Relaxed surfaces of Zr5Ga2C3 (R-3m)

Miller indices refer to the conventional cell with roughly a = 3.3 Å, c = 50.7 Å. A slab's termination, or an adsorbate's site, needn't be the most stable one. Unless it was free, the lattice is the bulk crystal's, which may come from another functional.

A (01-12) slab (9 C, 6 Ga and 15 Zr atoms), relaxed in RPBE:
30
Lattice="3.3581 0 0 0 17.1577 0 0 0 25.4416" pbc="T T F"
Ga 0 4.847 8.079
Zr 1.679 2.476 8.36
Zr 1.679 7.083 8.865
C 0 1.194 9.05
C 0 8.262 9.807
Zr 1.679 16.879 9.973
Ga 1.679 4.573 10.479
C 0 15.345 10.605
Zr 1.679 9.372 10.966
Zr 0 2.187 11.158
Zr 1.679 14.066 11.409
Zr 0 6.756 11.634
C 1.679 0.86 11.95
Ga 0 11.587 12.168
C 1.679 7.922 12.721
Zr 0 16.501 12.721
Ga 0 4.256 13.273
C 1.679 14.984 13.491
Zr 0 9.088 13.808
Zr 1.679 1.778 14.033
Zr 0 13.656 14.284
Zr 1.679 6.471 14.475
C 0 0.499 14.836
Ga 1.679 11.271 14.962
Zr 1.679 16.122 15.469
C 0 7.581 15.634
C 0 14.649 16.392
Zr 1.679 8.761 16.576
Zr 1.679 13.367 17.082
Ga 0 10.997 17.363

A (01-12) slab with O added as an adsorbate (18 C, 12 Ga, 1 O and 30 Zr atoms), relaxed in RPBE with the first 44 atoms held:
61
Lattice="6.7161 0 0 0 17.1577 0 0 0 25.4416" pbc="T T F"
Ga 0 4.847 6.829
Ga 3.358 4.847 6.829
Zr 1.679 2.476 7.11
Zr 5.037 2.476 7.11
Zr 1.679 7.083 7.615
Zr 5.037 7.083 7.615
C 0 1.194 7.8
C 3.358 1.194 7.8
C 0 8.262 8.557
C 3.358 8.262 8.557
Zr 1.679 16.879 8.723
Zr 5.037 16.879 8.723
Ga 1.679 4.573 9.229
Ga 5.037 4.573 9.229
C 0 15.345 9.355
C 3.358 15.345 9.355
Zr 1.679 9.372 9.716
Zr 5.037 9.372 9.716
Zr 0 2.187 9.908
Zr 3.358 2.187 9.908
Zr 1.679 14.066 10.159
Zr 5.037 14.066 10.159
Zr 0 6.756 10.384
Zr 3.358 6.756 10.384
C 1.679 0.86 10.7
C 5.037 0.86 10.7
Ga 0 11.587 10.918
Ga 3.358 11.587 10.918
C 1.679 7.922 11.471
C 5.037 7.922 11.471
Zr 0 16.501 11.471
Zr 3.358 16.501 11.471
Ga 0 4.256 12.023
Ga 3.358 4.256 12.023
C 1.679 14.984 12.241
C 5.037 14.984 12.241
Zr 0 9.088 12.558
Zr 3.358 9.088 12.558
Zr 1.679 1.778 12.783
Zr 5.037 1.778 12.783
Zr 0 13.656 13.034
Zr 3.358 13.656 13.034
Zr 1.679 6.471 13.225
Zr 5.037 6.471 13.225
C 0 0.501 13.586
C 3.358 0.499 13.577
Ga 1.54 11.255 13.759
Ga 5.176 11.254 13.758
Zr 1.682 16.121 14.222
Zr 5.034 16.121 14.222
C 0 7.579 14.281
C 3.358 7.54 14.4
C 0.001 14.639 15.125
C 3.359 14.68 15.167
Zr 1.601 8.759 15.377
Zr 5.116 8.759 15.376
Zr 1.689 13.379 15.82
Zr 5.03 13.378 15.819
Ga 3.358 11.03 15.862
Ga 0.002 11.159 16.567
O -0.001 9.179 16.742

A (01-12) slab with O added as an adsorbate (18 C, 12 Ga, 1 O and 30 Zr atoms), relaxed in RPBE with the first 44 atoms held:
61
Lattice="6.7161 0 0 0 17.1577 0 0 0 25.4416" pbc="T T F"
Ga 0 4.847 6.829
Ga 3.358 4.847 6.829
Zr 1.679 2.476 7.11
Zr 5.037 2.476 7.11
Zr 1.679 7.083 7.615
Zr 5.037 7.083 7.615
C 0 1.194 7.8
C 3.358 1.194 7.8
C 0 8.262 8.557
C 3.358 8.262 8.557
Zr 1.679 16.879 8.723
Zr 5.037 16.879 8.723
Ga 1.679 4.573 9.229
Ga 5.037 4.573 9.229
C 0 15.345 9.355
C 3.358 15.345 9.355
Zr 1.679 9.372 9.716
Zr 5.037 9.372 9.716
Zr 0 2.187 9.908
Zr 3.358 2.187 9.908
Zr 1.679 14.066 10.159
Zr 5.037 14.066 10.159
Zr 0 6.756 10.384
Zr 3.358 6.756 10.384
C 1.679 0.86 10.7
C 5.037 0.86 10.7
Ga 0 11.587 10.918
Ga 3.358 11.587 10.918
C 1.679 7.922 11.471
C 5.037 7.922 11.471
Zr 0 16.501 11.471
Zr 3.358 16.501 11.471
Ga 0 4.256 12.023
Ga 3.358 4.256 12.023
C 1.679 14.984 12.241
C 5.037 14.984 12.241
Zr 0 9.088 12.558
Zr 3.358 9.088 12.558
Zr 1.679 1.778 12.783
Zr 5.037 1.778 12.783
Zr 0 13.656 13.034
Zr 3.358 13.656 13.034
Zr 1.679 6.471 13.225
Zr 5.037 6.471 13.225
C 0 0.504 13.584
C 3.358 0.502 13.572
Ga 1.561 11.274 13.764
Ga 5.155 11.274 13.764
Zr 1.688 16.112 14.232
Zr 5.028 16.112 14.232
C 3.358 7.547 14.4
C 0 7.592 14.369
C 0 14.67 15.039
C 3.358 14.68 15.181
Zr 1.689 8.748 15.317
Zr 5.027 8.748 15.317
Ga 3.358 11 15.911
Zr 1.603 13.358 15.881
Zr 5.113 13.358 15.881
Ga 0 10.754 16.515
O 0 12.637 17.127

A (01-12) slab (18 C, 12 Ga and 30 Zr atoms), relaxed in RPBE with the first 44 atoms held:
60
Lattice="6.7161 0 0 0 17.1577 0 0 0 25.4416" pbc="T T F"
Ga 0 4.847 6.829
Ga 3.358 4.847 6.829
Zr 1.679 2.476 7.11
Zr 5.037 2.476 7.11
Zr 1.679 7.083 7.615
Zr 5.037 7.083 7.615
C 0 1.194 7.8
C 3.358 1.194 7.8
C 0 8.262 8.557
C 3.358 8.262 8.557
Zr 1.679 16.879 8.723
Zr 5.037 16.879 8.723
Ga 1.679 4.573 9.229
Ga 5.037 4.573 9.229
C 0 15.345 9.355
C 3.358 15.345 9.355
Zr 1.679 9.372 9.716
Zr 5.037 9.372 9.716
Zr 0 2.187 9.908
Zr 3.358 2.187 9.908
Zr 1.679 14.066 10.159
Zr 5.037 14.066 10.159
Zr 0 6.756 10.384
Zr 3.358 6.756 10.384
C 1.679 0.86 10.7
C 5.037 0.86 10.7
Ga 0 11.587 10.918
Ga 3.358 11.587 10.918
C 1.679 7.922 11.471
C 5.037 7.922 11.471
Zr 0 16.501 11.471
Zr 3.358 16.501 11.471
Ga 0 4.256 12.023
Ga 3.358 4.256 12.023
C 1.679 14.984 12.241
C 5.037 14.984 12.241
Zr 0 9.088 12.558
Zr 3.358 9.088 12.558
Zr 1.679 1.778 12.783
Zr 5.037 1.778 12.783
Zr 0 13.656 13.034
Zr 3.358 13.656 13.034
Zr 1.679 6.471 13.225
Zr 5.037 6.471 13.225
C 0 0.498 13.588
C 3.358 0.498 13.588
Ga 1.678 11.272 13.702
Ga 5.038 11.272 13.702
Zr 1.679 16.122 14.22
Zr 5.037 16.122 14.22
C 0 7.576 14.385
C 3.358 7.576 14.385
C 0.001 14.649 15.143
C 3.359 14.649 15.143
Zr 1.679 8.769 15.323
Zr 5.037 8.769 15.323
Zr 1.679 13.357 15.825
Zr 5.038 13.357 15.825
Ga 0 10.999 16.056
Ga 3.358 11 16.053
